Relaxed structures from a DFT study of the gas-phase reaction MoOCl4 + Si(OCH3)(OSiH3)3 → MoO(CH3O)Cl3 + SiCl(OSiH3)3; second reactant: a molecular model of a methoxy group, surface modeled: silica

They can include metastable forms and fragments. Learned potentials proposed many of the starting structures.

The reactants' complex (1 C, 4 Cl, 12 H, 1 Mo, 5 O and 4 Si atoms, singlet), relaxed in ωB97X-D3(BJ):
27
pbc="F F F"
Mo -1.679 -1.865 1.681
Cl -0.911 -0.236 3.061
Cl -0.115 -3.285 2.55
Cl -1.909 -3.304 -0.09
Cl -2.69 -0.265 0.359
O -2.981 -2.332 2.537
C 1.199 -2.134 -0.141
H 0.701 -3.108 -0.132
H 1.521 -1.906 -1.168
H 2.073 -2.148 0.523
O 0.26 -1.134 0.322
Si 0.542 0.386 -0.313
O -0.056 1.527 0.643
Si -1.212 2.697 0.738
H -1.999 2.738 -0.518
H -0.515 3.992 0.929
H -2.092 2.429 1.897
O -0.061 0.454 -1.802
Si -1.248 -0.06 -2.819
H -0.716 0.049 -4.2
H -2.443 0.805 -2.679
H -1.593 -1.47 -2.524
O 2.149 0.564 -0.383
Si 3.203 1.663 0.247
H 3.255 1.527 1.724
H 2.779 3.04 -0.11
H 4.537 1.378 -0.331
